Relaxed surfaces of Li8P2Se (Immm)

Miller indices refer to the conventional cell with roughly a = 4.2 Å, b = 6.0 Å, c = 12.7 Å. A slab's termination, or an adsorbate's site, needn't be the most stable one. Unless it was free, the lattice is the bulk crystal's, which may come from another functional.

A (013) slab (24 Li, 6 P and 3 Se atoms), relaxed in r2SCAN with the first 13 atoms held:
33
Lattice="4.1914 0 0 2.0957 10.9852 0 0 0 24.1165" pbc="T T F"
Li 2.096 0.1 10.178
Li 4.191 3.545 10.484
Li 4.191 8.356 11.069
Li 2.096 5.028 11.168
Li 4.191 1.237 11.35
P 2.096 2.506 11.952
Se 2.096 9.753 12.058
P 4.191 6.016 12.165
Li 2.096 7.284 12.766
Li 4.191 3.494 12.948
Li 2.096 0.165 13.048
Li 2.096 4.977 13.632
Li 4.191 8.422 13.939
Li 2.096 9.83 7.343
Li 4.191 3.503 7.736
Li 2.096 0.317 7.778
Li 2.096 7.29 8.005
P 4.191 8.729 8.44
Se 2.096 4.832 8.577
P 4.191 1.163 8.71
Li 2.096 2.438 9.372
Li 4.191 6.221 9.459
Li 2.096 9.607 9.591
Li 2.096 9.9 14.525
Li 2.096 2.3 14.657
Li 4.191 6.083 14.744
P 2.096 7.359 15.407
Se 4.191 3.689 15.54
P 4.191 10.778 15.676
Li 4.191 1.232 16.111
Li 4.191 8.205 16.338
Li 2.096 5.019 16.38
Li 2.096 9.677 16.774

A (013) slab (24 Li, 6 P and 3 Se atoms), relaxed in r2SCAN with the first 17 atoms held:
33
Lattice="4.1914 0 0 2.0957 10.9852 0 0 0 24.1165" pbc="T T F"
Li 2.096 9.83 6.093
Li 2.096 0.317 6.528
Li 4.191 3.503 6.486
Li 2.096 7.29 6.755
P 4.191 8.729 7.19
Se 2.096 4.832 7.327
P 4.191 1.163 7.46
Li 2.096 2.438 8.122
Li 4.191 6.221 8.209
Li 2.096 9.607 8.341
Li 2.096 0.1 8.928
Li 4.191 3.545 9.234
Li 4.191 8.356 9.819
Li 2.096 5.028 9.918
Li 4.191 1.237 10.1
P 2.096 2.506 10.702
Se 2.096 9.753 10.808
P 4.191 6.021 10.876
Li 2.096 7.256 11.496
Li 4.191 3.456 11.73
Li 2.096 0.22 11.838
Li 2.096 4.905 12.338
Li 4.191 8.43 12.648
Li 2.096 9.898 13.279
Li 2.096 2.307 13.461
Li 4.191 6.09 13.458
P 2.096 7.37 14.135
Se 4.191 3.697 14.293
P 4.191 10.792 14.44
Li 4.191 1.232 14.883
Li 2.096 5.05 15.116
Li 4.191 8.219 15.054
Li 2.096 9.677 15.536

A (013) slab with CO added as an adsorbate (1 C, 48 Li, 1 O, 12 P and 6 Se atoms), relaxed in r2SCAN with the first 34 atoms held:
68
Lattice="8.3828 0 0 2.0957 10.9852 0 0 0 24.1165" pbc="T T F"
Li 2.096 9.83 6.093
Li 6.287 9.83 6.093
Li 2.096 0.317 6.528
Li 6.287 0.317 6.528
Li 4.191 3.503 6.486
Li 8.383 3.503 6.486
Li 2.096 7.29 6.755
Li 6.287 7.29 6.755
P 4.191 8.729 7.19
P 8.383 8.729 7.19
Se 2.096 4.832 7.327
Se 6.287 4.832 7.327
P 4.191 1.163 7.46
P 8.383 1.163 7.46
Li 2.096 2.438 8.122
Li 6.287 2.438 8.122
Li 4.191 6.221 8.209
Li 8.383 6.221 8.209
Li 2.096 9.607 8.341
Li 6.287 9.607 8.341
Li 2.096 0.1 8.928
Li 6.287 0.1 8.928
Li 4.191 3.545 9.234
Li 8.383 3.545 9.234
Li 4.191 8.356 9.819
Li 8.383 8.356 9.819
Li 2.096 5.028 9.918
Li 6.287 5.028 9.918
Li 4.191 1.237 10.1
Li 8.383 1.237 10.1
P 2.096 2.506 10.702
P 6.287 2.506 10.702
Se 2.096 9.753 10.808
Se 6.287 9.753 10.808
P 4.185 5.967 10.808
P 8.38 6.004 10.882
Li 2.103 7.299 11.424
Li 6.216 7.243 11.512
Li 8.406 3.421 11.714
Li 4.189 3.492 11.711
Li 1.872 0.205 11.795
Li 6.448 0.215 11.761
Li 6.394 4.827 12.315
Li 2.041 4.886 12.365
Li 7.807 8.774 12.918
Li 4.133 0.033 13.012
Li 4.269 6.051 13.242
Li 1.991 9.881 13.303
Li 2.12 2.328 13.447
Li 6.246 2.286 13.433
Li 8.346 6.169 13.418
Li 4.415 8.671 13.383
P 2.173 7.348 14.018
Se 8.437 3.721 14.245
Se 4.221 3.717 14.314
P 6.283 7.242 14.295
P 8.31 10.842 14.376
P 4.158 10.951 14.368
Li 8.338 1.24 14.826
Li 6.398 4.906 15.105
Li 6.123 9.583 15.144
Li 4.175 1.328 15.233
Li 2.141 5.013 15.343
Li 8.476 8.301 15.357
Li 4.238 6.884 15.672
Li 2.391 9.612 15.702
C 2.018 7.464 15.892
O 2.551 6.517 16.572

A (013) slab with CO added as an adsorbate (1 C, 48 Li, 1 O, 12 P and 6 Se atoms), relaxed in r2SCAN with the first 34 atoms held:
68
Lattice="8.3828 0 0 2.0957 10.9852 0 0 0 24.1165" pbc="T T F"
Li 2.096 9.83 6.093
Li 6.287 9.83 6.093
Li 2.096 0.317 6.528
Li 6.287 0.317 6.528
Li 4.191 3.503 6.486
Li 8.383 3.503 6.486
Li 2.096 7.29 6.755
Li 6.287 7.29 6.755
P 4.191 8.729 7.19
P 8.383 8.729 7.19
Se 2.096 4.832 7.327
Se 6.287 4.832 7.327
P 4.191 1.163 7.46
P 8.383 1.163 7.46
Li 2.096 2.438 8.122
Li 6.287 2.438 8.122
Li 4.191 6.221 8.209
Li 8.383 6.221 8.209
Li 2.096 9.607 8.341
Li 6.287 9.607 8.341
Li 2.096 0.1 8.928
Li 6.287 0.1 8.928
Li 4.191 3.545 9.234
Li 8.383 3.545 9.234
Li 4.191 8.356 9.819
Li 8.383 8.356 9.819
Li 2.096 5.028 9.918
Li 6.287 5.028 9.918
Li 4.191 1.237 10.1
Li 8.383 1.237 10.1
P 2.096 2.506 10.702
P 6.287 2.506 10.702
Se 2.096 9.753 10.808
Se 6.287 9.753 10.808
P 8.37 5.97 10.822
P 4.199 6.008 10.887
Li 2.023 7.238 11.472
Li 6.314 7.316 11.618
Li 4.187 3.413 11.705
Li 8.416 3.522 11.715
Li 2.303 0.234 11.762
Li 6.047 0.193 11.794
Li 6.218 4.827 12.257
Li 2.261 4.927 12.363
Li 3.5 8.835 12.813
Li 8.336 0.182 12.959
Li 8.409 6.077 13.258
Li 6.166 9.775 13.332
Li 2.051 2.308 13.433
Li 6.316 2.334 13.431
Li 8.586 8.64 13.363
Li 4.292 6.233 13.453
Se 4.228 3.686 14.226
P 2.157 7.243 14.246
Se 8.413 3.733 14.339
P 4.113 10.847 14.321
P 8.395 10.976 14.324
P 6.456 7.352 14.351
Li 4.158 1.176 14.786
Li 1.976 9.606 15.039
Li 2.232 4.921 15.078
Li 6.267 4.973 15.086
Li 4.324 8.3 15.153
Li 8.332 1.344 15.296
Li 8.542 6.978 15.542
Li 6.98 9.464 15.566
C 0.911 0.928 17.168
O 1.552 0.622 18.051

A (013) slab with CO added as an adsorbate (1 C, 48 Li, 1 O, 12 P and 6 Se atoms), relaxed in r2SCAN with the first 34 atoms held:
68
Lattice="8.3828 0 0 2.0957 10.9852 0 0 0 24.1165" pbc="T T F"
Li 2.096 9.83 6.093
Li 6.287 9.83 6.093
Li 2.096 0.317 6.528
Li 6.287 0.317 6.528
Li 4.191 3.503 6.486
Li 8.383 3.503 6.486
Li 2.096 7.29 6.755
Li 6.287 7.29 6.755
P 4.191 8.729 7.19
P 8.383 8.729 7.19
Se 2.096 4.832 7.327
Se 6.287 4.832 7.327
P 4.191 1.163 7.46
P 8.383 1.163 7.46
Li 2.096 2.438 8.122
Li 6.287 2.438 8.122
Li 4.191 6.221 8.209
Li 8.383 6.221 8.209
Li 2.096 9.607 8.341
Li 6.287 9.607 8.341
Li 2.096 0.1 8.928
Li 6.287 0.1 8.928
Li 4.191 3.545 9.234
Li 8.383 3.545 9.234
Li 4.191 8.356 9.819
Li 8.383 8.356 9.819
Li 2.096 5.028 9.918
Li 6.287 5.028 9.918
Li 4.191 1.237 10.1
Li 8.383 1.237 10.1
P 2.096 2.506 10.702
P 6.287 2.506 10.702
Se 2.096 9.753 10.808
Se 6.287 9.753 10.808
P 4.194 5.984 10.865
P 8.383 6.047 10.907
Li 6.211 7.245 11.527
Li 2.157 7.28 11.511
Li 2.098 0.192 11.691
Li 8.399 3.409 11.744
Li 4.196 3.483 11.731
Li 6.281 0.21 11.84
Li 6.372 4.834 12.324
Li 2.088 4.967 12.342
Li 8.301 8.328 12.508
Li 4.161 8.494 12.961
Li 1.959 9.848 13.269
Li 2.168 2.37 13.395
Li 4.246 6.063 13.437
Li 6.337 9.887 13.409
Li 6.161 2.252 13.499
Li 8.408 6.084 13.514
P 2.189 7.333 14.146
P 4.046 10.942 14.146
P 6.332 7.394 14.202
Se 4.198 3.671 14.349
Se 8.374 3.697 14.284
P 8.392 10.777 14.473
Li 8.254 1.259 14.849
Li 8.536 8.266 14.936
Li 2.121 5.013 15.125
Li 6.301 5.027 15.125
Li 4.125 1.093 15.287
Li 4.287 7.885 15.481
Li 2.415 9.558 15.566
C 4.46 10.14 15.806
Li 6.702 9.508 15.947
O 5.373 10.707 16.491

A (013) slab with CO added as an adsorbate (1 C, 48 Li, 1 O, 12 P and 6 Se atoms), relaxed in r2SCAN with the first 34 atoms held:
68
Lattice="8.3828 0 0 2.0957 10.9852 0 0 0 24.1165" pbc="T T F"
Li 2.096 9.83 6.093
Li 6.287 9.83 6.093
Li 2.096 0.317 6.528
Li 6.287 0.317 6.528
Li 4.191 3.503 6.486
Li 8.383 3.503 6.486
Li 2.096 7.29 6.755
Li 6.287 7.29 6.755
P 4.191 8.729 7.19
P 8.383 8.729 7.19
Se 2.096 4.832 7.327
Se 6.287 4.832 7.327
P 4.191 1.163 7.46
P 8.383 1.163 7.46
Li 2.096 2.438 8.122
Li 6.287 2.438 8.122
Li 4.191 6.221 8.209
Li 8.383 6.221 8.209
Li 2.096 9.607 8.341
Li 6.287 9.607 8.341
Li 2.096 0.1 8.928
Li 6.287 0.1 8.928
Li 4.191 3.545 9.234
Li 8.383 3.545 9.234
Li 4.191 8.356 9.819
Li 8.383 8.356 9.819
Li 2.096 5.028 9.918
Li 6.287 5.028 9.918
Li 4.191 1.237 10.1
Li 8.383 1.237 10.1
P 2.096 2.506 10.702
P 6.287 2.506 10.702
Se 2.096 9.753 10.808
Se 6.287 9.753 10.808
P 4.192 5.953 10.821
P 8.385 6.055 10.935
Li 2.21 7.29 11.554
Li 6.181 7.286 11.571
Li 8.383 3.421 11.718
Li 4.19 3.474 11.715
Li 2.097 0.157 11.786
Li 6.282 0.196 11.798
Li 2.031 4.888 12.29
Li 6.349 4.865 12.295
Li 8.402 8.387 12.595
Li 4.196 6.063 13.283
Li 2.044 10.009 13.273
Li 6.344 9.967 13.282
Li 2.102 2.304 13.404
Li 6.28 2.267 13.415
Li 8.369 6.091 13.531
Li 4.182 8.582 13.46
P 2.124 7.317 14.235
P 6.247 7.328 14.249
Se 4.196 3.704 14.31
Se 8.374 3.667 14.265
P 8.381 10.788 14.433
P 4.194 10.905 14.379
Li 4.232 1.235 14.91
Li 8.34 1.223 14.926
Li 2.055 4.939 15.076
Li 6.32 4.953 15.08
Li 8.376 8.292 15.089
Li 4.177 7.156 15.581
Li 2.288 9.559 15.56
Li 6.083 9.576 15.578
C 3.919 9.681 16.793
O 4.947 9.6 17.331

A (013) slab with CO added as an adsorbate (1 C, 48 Li, 1 O, 12 P and 6 Se atoms), relaxed in r2SCAN with the first 34 atoms held:
68
Lattice="8.3828 0 0 2.0957 10.9852 0 0 0 24.1165" pbc="T T F"
Li 2.096 9.83 6.093
Li 6.287 9.83 6.093
Li 2.096 0.317 6.528
Li 6.287 0.317 6.528
Li 4.191 3.503 6.486
Li 8.383 3.503 6.486
Li 2.096 7.29 6.755
Li 6.287 7.29 6.755
P 4.191 8.729 7.19
P 8.383 8.729 7.19
Se 2.096 4.832 7.327
Se 6.287 4.832 7.327
P 4.191 1.163 7.46
P 8.383 1.163 7.46
Li 2.096 2.438 8.122
Li 6.287 2.438 8.122
Li 4.191 6.221 8.209
Li 8.383 6.221 8.209
Li 2.096 9.607 8.341
Li 6.287 9.607 8.341
Li 2.096 0.1 8.928
Li 6.287 0.1 8.928
Li 4.191 3.545 9.234
Li 8.383 3.545 9.234
Li 4.191 8.356 9.819
Li 8.383 8.356 9.819
Li 2.096 5.028 9.918
Li 6.287 5.028 9.918
Li 4.191 1.237 10.1
Li 8.383 1.237 10.1
P 2.096 2.506 10.702
P 6.287 2.506 10.702
Se 2.096 9.753 10.808
Se 6.287 9.753 10.808
P 4.199 5.97 10.832
P 8.379 6.013 10.896
Li 2.165 7.246 11.456
Li 6.26 7.323 11.634
Li 4.16 3.489 11.725
Li 8.38 3.471 11.697
Li 2.354 0.201 11.79
Li 6.06 0.238 11.769
Li 6.301 4.847 12.283
Li 1.975 4.943 12.348
Li 9.029 8.832 12.791
Li 0.043 0.226 12.896
Li 4.161 6.081 13.3
Li 3.977 8.648 13.263
Li 6.284 2.304 13.419
Li 2.105 2.352 13.432
Li 6.401 9.794 13.39
Li 8.271 6.23 13.468
P 2.03 7.25 14.244
P 2.07 0.001 14.325
Se 4.18 3.697 14.317
Se 8.332 3.704 14.251
P 6.119 7.358 14.304
P 8.48 10.87 14.287
Li 4.25 1.156 14.857
Li 2.169 9.629 14.945
Li 2.002 4.916 15.085
Li 6.269 4.993 15.088
Li 8.214 8.355 15.149
Li 8.355 1.336 15.191
Li 4.037 7.155 15.578
Li 5.393 9.354 15.622
C 3.505 8.779 16.981
O 2.803 9.241 17.754

A (013) slab (48 Li, 12 P and 6 Se atoms), relaxed in r2SCAN with the first 34 atoms held:
66
Lattice="8.3828 0 0 2.0957 10.9852 0 0 0 24.1165" pbc="T T F"
Li 2.096 9.83 6.093
Li 6.287 9.83 6.093
Li 2.096 0.317 6.528
Li 6.287 0.317 6.528
Li 4.191 3.503 6.486
Li 8.383 3.503 6.486
Li 2.096 7.29 6.755
Li 6.287 7.29 6.755
P 4.191 8.729 7.19
P 8.383 8.729 7.19
Se 2.096 4.832 7.327
Se 6.287 4.832 7.327
P 4.191 1.163 7.46
P 8.383 1.163 7.46
Li 2.096 2.438 8.122
Li 6.287 2.438 8.122
Li 4.191 6.221 8.209
Li 8.383 6.221 8.209
Li 2.096 9.607 8.341
Li 6.287 9.607 8.341
Li 2.096 0.1 8.928
Li 6.287 0.1 8.928
Li 4.191 3.545 9.234
Li 8.383 3.545 9.234
Li 4.191 8.356 9.819
Li 8.383 8.356 9.819
Li 2.096 5.028 9.918
Li 6.287 5.028 9.918
Li 4.191 1.237 10.1
Li 8.383 1.237 10.1
P 2.096 2.506 10.702
P 6.287 2.506 10.702
Se 2.096 9.753 10.808
Se 6.287 9.753 10.808
P 4.178 5.969 10.821
P 8.391 6.011 10.888
Li 6.212 7.241 11.476
Li 2.124 7.318 11.625
Li 8.379 3.414 11.703
Li 4.225 3.527 11.717
Li 1.841 0.202 11.8
Li 6.494 0.232 11.763
Li 2.019 4.827 12.261
Li 6.461 4.934 12.365
Li 7.683 8.837 12.818
Li 4.136 0.156 12.937
Li 4.218 6.078 13.252
Li 1.962 9.782 13.337
Li 2.12 2.337 13.442
Li 6.253 2.311 13.418
Li 4.391 8.639 13.378
Li 8.484 6.244 13.456
Se 8.421 3.691 14.224
P 2.116 0.003 14.333
P 6.345 7.242 14.251
P 2.267 7.353 14.348
P 8.283 10.86 14.313
Se 4.226 3.742 14.36
Li 8.333 1.174 14.801
Li 6.17 9.602 15.047
Li 6.434 4.925 15.082
Li 2.07 4.978 15.084
Li 4.193 1.333 15.208
Li 8.518 8.322 15.155
Li 4.347 6.929 15.54
Li 2.821 9.451 15.567

A (001) slab (32 Li, 8 P and 4 Se atoms), relaxed in r2SCAN:
44
Lattice="4.1914 0 0 0 11.9523 0 0 0 26.7591" pbc="T T F"
Se 2.096 0 7.049
Li 0 1.581 7.101
Li 0 10.372 7.101
Li 2.096 1.545 9.014
Li 2.096 4.22 9.048
Li 2.096 7.733 9.048
Li 2.096 10.407 9.014
Li 0 0 9.327
P 0 2.956 9.291
P 0 8.996 9.291
Li 0 5.976 9.425
P 2.096 5.976 11.038
Li 2.096 2.861 11.075
Li 2.096 9.091 11.075
P 2.096 0 11.174
Li 0 4.537 11.341
Li 0 7.415 11.341
Li 0 1.357 11.399
Li 0 10.595 11.399
Li 2.096 1.266 13.38
Se 0 3.003 13.38
Li 2.096 4.669 13.38
Li 2.096 7.284 13.38
Se 0 8.949 13.38
Li 2.096 10.686 13.38
Li 0 1.357 15.361
Li 0 4.537 15.418
Li 0 7.415 15.418
Li 0 10.595 15.361
P 2.096 0 15.585
Li 2.096 2.861 15.684
P 2.096 5.976 15.721
Li 2.096 9.091 15.684
Li 0 5.976 17.334
Li 0 0 17.432
P 0 2.956 17.468
P 0 8.996 17.468
Li 2.096 1.545 17.745
Li 2.096 4.22 17.711
Li 2.096 7.733 17.711
Li 2.096 10.407 17.745
Se 2.096 0 19.71
Li 0 1.581 19.658
Li 0 10.372 19.658

A (015) slab (40 Li, 10 P and 5 Se atoms), relaxed in r2SCAN with the first 22 atoms held:
55
Lattice="4.1914 0 0 2.0957 16.2337 0 0 0 26.6338" pbc="T T F"
Li 2.096 13.262 11.157
Li 2.096 3.238 11.254
P 4.191 14.629 11.475
Li 4.191 9.425 11.705
Li 4.191 4.599 12.158
Li 2.096 15.807 12.239
Se 2.096 11 12.375
Li 2.096 6.193 12.51
Li 2.096 1.168 12.591
Li 4.191 12.576 13.044
P 4.191 7.371 13.274
Li 4.191 2.528 13.495
Li 2.096 8.738 13.592
P 2.096 3.895 13.813
Li 4.191 14.925 14.042
Li 4.191 10.099 14.495
Li 4.191 5.073 14.576
Se 4.191 0.267 14.712
Li 2.096 11.694 14.848
Li 2.096 6.668 14.929
Li 2.096 1.842 15.382
P 4.191 12.871 15.611
Li 2.095 14.692 7.134
Se 4.191 16.18 7.676
Li 2.096 10.081 7.753
Li 4.191 11.607 7.854
Li 4.191 1.259 8.289
P 2.096 12.62 8.603
Li 2.095 7.745 8.928
Li 4.191 14.02 8.952
P 4.191 9.232 9.057
Li 4.191 4.101 9.523
Li 2.096 15.312 9.832
Se 2.095 5.48 10.034
Li 2.095 10.334 9.998
Li 2.096 0.702 10.118
Li 4.191 11.899 10.237
Li 4.191 7.028 10.595
P 4.192 1.897 10.852
Li 4.191 8.026 15.788
Li 2.095 14.391 16.058
P 2.095 9.44 16.155
Li 2.096 4.305 16.511
Li 4.191 1.499 16.864
Li 4.191 10.466 16.879
Se 4.192 5.878 17.075
Li 2.095 12.132 17.147
Li 2.096 7.36 17.601
Li 4.191 16.046 17.766
Li 4.191 13.619 17.872
P 2.096 2.211 18.014
Li 4.192 3.693 18.358
P 2.095 14.697 18.744
Li 4.191 0.997 19.228
Li 4.191 14.743 20.087
